Relaxed surfaces of Zr3C2O2 (R-3m)

Miller indices refer to the conventional cell with roughly a = 3.4 Å, c = 26.7 Å. A slab's termination, or an adsorbate's site, needn't be the most stable one. Unless it was free, the lattice is the bulk crystal's, which may come from another functional.

A (0001) slab (2 C, 2 O and 3 Zr atoms), relaxed in r2SCAN:
7
Lattice="3.3863 0 0 -1.6931 2.9326 0 0 0 22.1384" pbc="T T F"
O 0 0 7.457
Zr 1.693 0.978 8.323
C 0 1.955 9.719
Zr 0 0 11.069
C 1.693 0.978 12.42
Zr 0 1.955 13.815
O 0 0 14.681

A (0001) slab with F added as an adsorbate (8 C, 1 F, 8 O and 12 Zr atoms), relaxed in r2SCAN with the first 16 atoms held:
29
Lattice="6.7726 0 0 -3.3863 5.8652 0 0 0 22.1384" pbc="T T F"
O 0 0 6.207
O 3.386 0 6.207
O -1.693 2.933 6.207
O 1.693 2.933 6.207
Zr 1.693 0.978 7.073
Zr 5.079 0.978 7.073
Zr 0 3.91 7.073
Zr 3.386 3.91 7.073
C 0 1.955 8.469
C 3.386 1.955 8.469
C -1.693 4.888 8.469
C 1.693 4.888 8.469
Zr 0 0 9.819
Zr 3.386 0 9.819
Zr -1.693 2.933 9.819
Zr 1.693 2.933 9.819
C 1.706 0.97 11.134
C 5.066 0.97 11.134
C 0 3.925 11.134
C 3.386 3.91 11.059
Zr 3.386 1.944 12.532
Zr -1.683 4.893 12.532
Zr 1.683 4.893 12.532
Zr 0 1.955 12.876
O 1.802 2.995 13.342
O 4.971 2.995 13.342
O 3.386 5.74 13.342
O 3.386 0 13.383
F 0 1.955 14.805

A (0001) slab with F added as an adsorbate (8 C, 1 F, 8 O and 12 Zr atoms), relaxed in r2SCAN with the first 16 atoms held:
29
Lattice="6.7726 0 0 -3.3863 5.8652 0 0 0 22.1384" pbc="T T F"
O 0 0 6.207
O 3.386 0 6.207
O -1.693 2.933 6.207
O 1.693 2.933 6.207
Zr 1.693 0.978 7.073
Zr 5.079 0.978 7.073
Zr 0 3.91 7.073
Zr 3.386 3.91 7.073
C 0 1.955 8.469
C 3.386 1.955 8.469
C -1.693 4.888 8.469
C 1.693 4.888 8.469
Zr 0 0 9.819
Zr 3.386 0 9.819
Zr -1.693 2.933 9.819
Zr 1.693 2.933 9.819
C 5.079 1.001 11.087
C -0.021 3.898 11.087
C 3.407 3.898 11.087
C 1.693 0.978 11.179
Zr 1.693 4.888 12.42
Zr 0.067 1.916 12.681
Zr 3.319 1.916 12.681
Zr -1.693 4.965 12.681
O 1.693 3.114 13.332
O 0.157 5.774 13.332
O 3.229 5.774 13.332
O -1.693 2.933 13.418
F 1.693 0.978 14.04
